Relaxed structures from a DFT study of monolayer SnS2 on a polar monolayer of CuInP2Se6; √3×√3 on 1×1 cells, rotated by 30°, the polar layer strained to fit

They can include metastable forms, forms that only their symmetry keeps from distorting, and reference structures, such as a clean host or a free molecule. Many lattices were held, and may come from another functional.

A free-standing sheet (2 S and 1 Sn atoms), relaxed in r2SCAN+rVV10 with the lattice free:
3
Lattice="3.1655 -1.8276 0 3.1655 1.8276 0 0 0 17" pbc="T T F"
S 0 0 7.032
Sn 2.11 0 8.5
S 4.221 0 9.968

A free-standing sheet (1 Cu, 1 In, 2 P and 6 Se atoms), relaxed in r2SCAN+rVV10:
10
Lattice="5.4828 -3.1655 0 5.4828 3.1655 0 0 0 18" pbc="T T F"
Se 5.331 -1.076 7.243
Se 1.885 -0.914 7.243
Se 3.749 1.99 7.243
P 0 0 7.824
In 7.31 0 8.73
P 0 0 10.076
Cu 3.655 0 10.286
Se 7.205 -1.97 10.765
Se 9.069 0.894 10.765
Se 5.657 1.076 10.765

A free-standing sheet (2 S and 1 Sn atoms), relaxed in rev-vdW-DF2 with the lattice free:
3
Lattice="3.1836 -1.8381 0 3.1836 1.8381 0 0 0 17" pbc="T T F"
S 0 0 7.014
Sn 2.122 0 8.5
S 4.245 0 9.986

A free-standing sheet (1 Cu, 1 In, 2 P and 6 Se atoms), relaxed in rev-vdW-DF2:
10
Lattice="5.5142 -3.1836 0 5.5142 3.1836 0 0 0 18" pbc="T T F"
Se 5.318 -1.066 7.228
Se 1.932 -0.889 7.228
Se 3.779 1.955 7.228
P 0 0 7.807
In 7.352 0 8.693
P 0 0 10.08
Cu 3.676 0 10.33
Se 7.249 -1.953 10.775
Se 9.095 0.887 10.775
Se 5.712 1.066 10.775

A free-standing sheet (1 Cu, 1 In, 2 P, 6 S, 6 Se and 3 Sn atoms), loosely relaxed in rev-vdW-DF2:
19
Lattice="5.5142 -3.1836 0 5.5142 3.1836 0 0 0 24" pbc="T T F"
Se 5.618 -1.232 6.884
Se 9.286 -0.886 6.884
Se 7.152 2.118 6.884
P 7.352 0 7.459
In 3.676 0 8.345
P 7.352 0 9.734
Cu 0 0 10.005
Se 3.569 -1.948 10.432
Se 5.417 0.881 10.432
Se 2.043 1.067 10.432
S 7.347 -2.123 14.143
S 5.516 1.066 14.143
S 9.193 1.057 14.143
Sn 0 0 15.638
Sn 3.676 0 15.628
Sn 7.352 0 15.633
S 1.842 -1.061 17.12
S 5.512 -1.058 17.12
S 3.674 2.119 17.12

A free-standing sheet (1 Cu, 1 In, 2 P, 6 S, 6 Se and 3 Sn atoms), loosely relaxed in rev-vdW-DF2:
19
Lattice="5.5142 -3.1836 0 5.5142 3.1836 0 0 0 24" pbc="T T F"
Se 5.618 -1.229 7.194
Se 9.284 -0.888 7.194
Se 7.155 2.117 7.194
P 7.352 0 7.773
In 3.676 0 8.656
P 7.352 0 10.048
Cu 0 0 10.296
Se 3.575 -1.952 10.74
Se 5.417 0.888 10.74
Se 2.036 1.064 10.74
S 1.834 -1.06 13.83
S 5.515 -1.065 13.83
S 3.679 2.125 13.83
Sn 3.677 -2.122 15.322
Sn 1.838 1.06 15.322
Sn 5.514 1.062 15.322
S 0 0 16.811
S 3.676 0 16.806
S 7.352 0 16.805

A free-standing sheet (1 Cu, 1 In, 2 P, 6 S, 6 Se and 3 Sn atoms), loosely relaxed in rev-vdW-DF2:
19
Lattice="5.5142 -3.1836 0 5.5142 3.1836 0 0 0 24" pbc="T T F"
Se 5.622 -1.235 7.177
Se 9.287 -0.881 7.177
Se 7.148 2.116 7.177
P 7.352 0 7.754
In 3.676 0 8.626
P 7.352 0 10.031
Cu 0 0 10.39
Se 3.561 -1.936 10.729
Se 5.41 0.869 10.729
Se 2.057 1.067 10.729
S 0 0 13.831
S 3.676 0 13.843
S 7.352 0 13.837
Sn 1.838 -1.061 15.328
Sn 5.514 -1.061 15.328
Sn 3.676 2.123 15.328
S 7.349 -2.123 16.815
S 5.515 1.064 16.815
S 9.192 1.059 16.815

A free-standing sheet (1 Cu, 1 In, 2 P, 6 S, 6 Se and 3 Sn atoms), loosely relaxed in rev-vdW-DF2:
19
Lattice="5.5142 -3.1836 0 5.5142 3.1836 0 0 0 24" pbc="T T F"
Se 5.62 -1.235 7.166
Se 9.288 -0.883 7.166
Se 7.149 2.117 7.166
P 7.352 0 7.741
In 3.676 0 8.622
P 7.352 0 10.018
Cu 0 0 10.306
Se 3.567 -1.943 10.713
Se 5.413 0.877 10.713
Se 2.048 1.066 10.713
S 0 0 13.851
S 3.676 0 13.865
S 7.352 0 13.861
Sn 7.352 -2.122 15.351
Sn 5.515 1.061 15.351
Sn 9.19 1.061 15.351
S 5.515 -1.064 16.836
S 9.192 -1.059 16.836
S 7.35 2.123 16.836

A free-standing sheet (1 Cu, 1 In, 2 P, 6 S, 6 Se and 3 Sn atoms), loosely relaxed in rev-vdW-DF2:
19
Lattice="5.5142 -3.1836 0 5.5142 3.1836 0 0 0 24" pbc="T T F"
Se 5.618 -1.232 6.885
Se 9.286 -0.886 6.885
Se 7.152 2.118 6.885
P 7.352 0 7.46
In 3.676 0 8.346
P 7.352 0 9.734
Cu 0 0 10.009
Se 3.568 -1.948 10.433
Se 5.417 0.881 10.433
Se 2.043 1.067 10.433
S 3.678 -2.123 14.141
S 1.836 1.06 14.141
S 5.514 1.063 14.141
Sn 1.837 -1.061 15.632
Sn 5.514 -1.062 15.632
Sn 3.677 2.123 15.632
S 0 0 17.122
S 3.676 0 17.117
S 7.352 0 17.118

A free-standing sheet (1 Cu, 1 In, 2 P, 6 S, 6 Se and 3 Sn atoms), relaxed in r2SCAN+rVV10:
19
Lattice="5.4828 -3.1655 0 5.4828 3.1655 0 0 0 24" pbc="T T F"
Se 5.579 -1.178 7.183
Se 9.196 -0.91 7.183
Se 7.156 2.088 7.183
P 7.31 0 7.766
In 3.655 0 8.663
P 7.31 0 10.022
Cu 0 0 10.261
Se 3.551 -1.964 10.706
Se 5.409 0.892 10.706
Se 2.006 1.073 10.706
S 5.481 -1.065 13.881
S 1.82 -1.049 13.881
S 3.664 2.114 13.881
Sn 3.655 0 15.347
Sn 7.31 0 15.344
Sn 0 0 15.362
S 7.316 -2.106 16.818
S 5.484 1.048 16.818
S 9.132 1.058 16.818

A free-standing sheet (1 Cu, 1 In, 2 P, 6 S, 6 Se and 3 Sn atoms), loosely relaxed in rev-vdW-DF2:
19
Lattice="5.5142 -3.1836 0 5.5142 3.1836 0 0 0 24" pbc="T T F"
Se 3.873 -2.117 6.859
Se 1.744 0.888 6.859
Se 5.411 1.229 6.859
Cu 7.352 0 7.31
P 3.676 0 7.555
In 0 0 8.939
P 3.676 0 9.83
Se 8.995 -1.066 10.409
Se 5.608 -0.89 10.409
Se 7.454 1.956 10.409
S 5.515 -1.061 14.171
S 9.19 -1.06 14.171
S 7.352 2.122 14.171
Sn 7.352 -2.122 15.66
Sn 5.515 1.061 15.66
Sn 9.19 1.061 15.66
S 0 0 17.147
S 3.676 0 17.146
S 7.352 0 17.148

A free-standing sheet (1 Cu, 1 In, 2 P, 6 S, 6 Se and 3 Sn atoms), loosely relaxed in rev-vdW-DF2:
19
Lattice="5.5142 -3.1836 0 5.5142 3.1836 0 0 0 24" pbc="T T F"
Se 3.874 -2.118 7.173
Se 1.743 0.887 7.173
Se 5.411 1.231 7.173
Cu 7.352 0 7.621
P 3.676 0 7.864
In 0 0 9.258
P 3.676 0 10.14
Se 8.988 -1.064 10.719
Se 5.613 -0.885 10.719
Se 7.455 1.949 10.719
S 0 0 13.845
S 3.676 0 13.861
S 7.352 0 13.855
Sn 1.836 -1.059 15.345
Sn 5.513 -1.064 15.345
Sn 3.679 2.123 15.345
S 7.352 -2.121 16.83
S 5.516 1.061 16.83
S 9.189 1.06 16.83

A free-standing sheet (1 Cu, 1 In, 2 P, 6 S, 6 Se and 3 Sn atoms), loosely relaxed in rev-vdW-DF2:
19
Lattice="5.5142 -3.1836 0 5.5142 3.1836 0 0 0 24" pbc="T T F"
Se 3.873 -2.117 6.859
Se 1.744 0.888 6.859
Se 5.411 1.229 6.859
Cu 7.352 0 7.308
P 3.676 0 7.555
In 0 0 8.939
P 3.676 0 9.83
Se 8.995 -1.066 10.408
Se 5.608 -0.89 10.408
Se 7.454 1.956 10.408
S 5.515 -1.061 14.171
S 9.19 -1.061 14.171
S 7.352 2.121 14.171
Sn 0 0 15.659
Sn 3.676 0 15.66
Sn 7.352 0 15.661
S 3.677 -2.122 17.148
S 1.838 1.06 17.148
S 5.514 1.062 17.148

A free-standing sheet (1 Cu, 1 In, 2 P, 6 S, 6 Se and 3 Sn atoms), loosely relaxed in rev-vdW-DF2:
19
Lattice="5.5142 -3.1836 0 5.5142 3.1836 0 0 0 24" pbc="T T F"
Se 3.874 -2.118 7.187
Se 1.743 0.887 7.187
Se 5.411 1.23 7.187
Cu 7.352 0 7.635
P 3.676 0 7.88
In 0 0 9.271
P 3.676 0 10.154
Se 8.992 -1.065 10.736
Se 5.61 -0.887 10.736
Se 7.455 1.953 10.736
S 0 0 13.828
S 3.676 0 13.841
S 7.352 0 13.84
Sn 3.68 -2.124 15.327
Sn 1.835 1.059 15.327
Sn 5.514 1.065 15.327
S 5.515 -1.058 16.814
S 9.187 -1.062 16.814
S 7.354 2.12 16.814

A free-standing sheet (1 Cu, 1 In, 2 P, 6 S, 6 Se and 3 Sn atoms), loosely relaxed in rev-vdW-DF2:
19
Lattice="5.5142 -3.1836 0 5.5142 3.1836 0 0 0 24" pbc="T T F"
Se 3.873 -2.117 7.193
Se 1.744 0.888 7.193
Se 5.411 1.229 7.193
Cu 7.352 0 7.647
P 3.676 0 7.887
In 0 0 9.276
P 3.676 0 10.164
Se 8.99 -1.062 10.742
Se 5.614 -0.888 10.742
Se 7.453 1.95 10.742
S 7.349 -2.121 13.83
S 5.517 1.063 13.83
S 9.191 1.058 13.83
Sn 5.516 -1.061 15.321
Sn 9.189 -1.06 15.321
Sn 7.352 2.121 15.321
S 0 0 16.807
S 3.676 0 16.802
S 7.352 0 16.809

A free-standing sheet (1 Cu, 1 In, 2 P, 6 S, 6 Se and 3 Sn atoms), relaxed in r2SCAN+rVV10:
19
Lattice="5.4828 -3.1655 0 5.4828 3.1655 0 0 0 24" pbc="T T F"
Se 3.828 -2.089 7.186
Se 1.759 0.895 7.186
Se 5.378 1.194 7.186
Cu 7.31 0 7.677
P 3.655 0 7.873
In 0 0 9.22
P 3.655 0 10.128
Se 8.981 -1.072 10.706
Se 5.547 -0.911 10.706
Se 7.404 1.983 10.706
S 7.305 -2.107 13.883
S 9.137 1.049 13.883
S 5.489 1.058 13.883
Sn 3.655 0 15.345
Sn 0 0 15.354
Sn 7.31 0 15.357
S 1.831 -1.052 16.82
S 5.478 -1.054 16.82
S 3.657 2.106 16.82

A free-standing sheet (1 Cu, 1 In, 2 P, 6 S, 6 Se and 3 Sn atoms), relaxed in rev-vdW-DF2:
19
Lattice="5.5142 -3.1836 0 5.5142 3.1836 0 0 0 24" pbc="T T F"
Se 5.619 -1.229 7.207
Se 9.283 -0.887 7.207
Se 7.155 2.116 7.207
P 7.352 0 7.787
In 3.676 0 8.667
P 7.352 0 10.066
Cu 0 0 10.301
Se 3.579 -1.951 10.755
Se 5.415 0.891 10.755
Se 2.035 1.06 10.755
S 1.826 -1.052 13.816
S 5.512 -1.076 13.816
S 3.69 2.128 13.816
Sn 0 0 15.323
Sn 3.676 0 15.303
Sn 7.352 0 15.297
S 7.361 -2.115 16.794
S 5.516 1.05 16.794
S 9.18 1.065 16.794

A free-standing sheet (1 Cu, 1 In, 2 P, 6 S, 6 Se and 3 Sn atoms), relaxed in rev-vdW-DF2:
19
Lattice="5.5142 -3.1836 0 5.5142 3.1836 0 0 0 24" pbc="T T F"
Se 3.871 -2.117 7.222
Se 1.745 0.89 7.222
Se 5.412 1.228 7.222
Cu 7.352 0 7.691
P 3.676 0 7.913
In 0 0 9.305
P 3.676 0 10.19
Se 8.988 -1.061 10.768
Se 5.615 -0.886 10.768
Se 7.454 1.947 10.768
S 7.343 -2.118 13.797
S 5.523 1.067 13.797
S 9.191 1.051 13.797
Sn 0 0 15.295
Sn 3.676 0 15.275
Sn 7.352 0 15.296
S 1.844 -1.056 16.775
S 5.507 -1.058 16.775
S 3.677 2.115 16.775

A free-standing sheet (2 S and 1 Sn atoms), relaxed in optB86b-vdW with the lattice free:
3
Lattice="3.1778 -1.8347 0 3.1778 1.8347 0 0 0 17" pbc="T T F"
S 0 0 7.013
Sn 2.119 0 8.5
S 4.237 0 9.987

A free-standing sheet (1 Cu, 1 In, 2 P and 6 Se atoms), relaxed in optB86b-vdW:
10
Lattice="5.5041 -3.1778 0 5.5041 3.1778 0 0 0 18" pbc="T T F"
Se 5.307 -1.06 7.234
Se 1.933 -0.888 7.234
Se 3.769 1.948 7.234
P 0 0 7.81
In 7.339 0 8.702
P 0 0 10.08
Cu 3.669 0 10.278
Se 7.24 -1.953 10.774
Se 9.079 0.891 10.774
Se 5.697 1.062 10.774

A free-standing sheet (1 Cu, 1 In, 2 P, 6 S, 6 Se and 3 Sn atoms), relaxed in optB86b-vdW:
19
Lattice="5.5041 -3.1778 0 5.5041 3.1778 0 0 0 24" pbc="T T F"
Se 5.605 -1.23 7.208
Se 9.271 -0.886 7.208
Se 7.14 2.116 7.208
P 7.339 0 7.786
In 3.669 0 8.673
P 7.339 0 10.063
Cu 0 0 10.251
Se 3.576 -1.951 10.75
Se 5.405 0.895 10.75
Se 2.027 1.056 10.75
S 1.823 -1.05 13.813
S 5.502 -1.074 13.813
S 3.683 2.124 13.813
Sn 0 0 15.32
Sn 3.669 0 15.3
Sn 7.339 0 15.295
S 7.347 -2.112 16.792
S 5.506 1.049 16.792
S 9.163 1.063 16.792

A free-standing sheet (1 Cu, 1 In, 2 P, 6 S, 6 Se and 3 Sn atoms), relaxed in optB86b-vdW:
19
Lattice="5.5041 -3.1778 0 5.5041 3.1778 0 0 0 24" pbc="T T F"
Se 3.859 -2.116 7.221
Se 1.742 0.894 7.221
Se 5.407 1.222 7.221
Cu 7.339 0 7.739
P 3.669 0 7.911
In 0 0 9.292
P 3.669 0 10.186
Se 8.971 -1.055 10.761
Se 5.609 -0.886 10.761
Se 7.437 1.941 10.761
S 7.33 -2.115 13.798
S 9.174 1.05 13.798
S 5.512 1.065 13.798
Sn 0 0 15.295
Sn 3.669 0 15.277
Sn 7.339 0 15.296
S 1.841 -1.055 16.777
S 5.497 -1.056 16.777
S 3.67 2.111 16.777
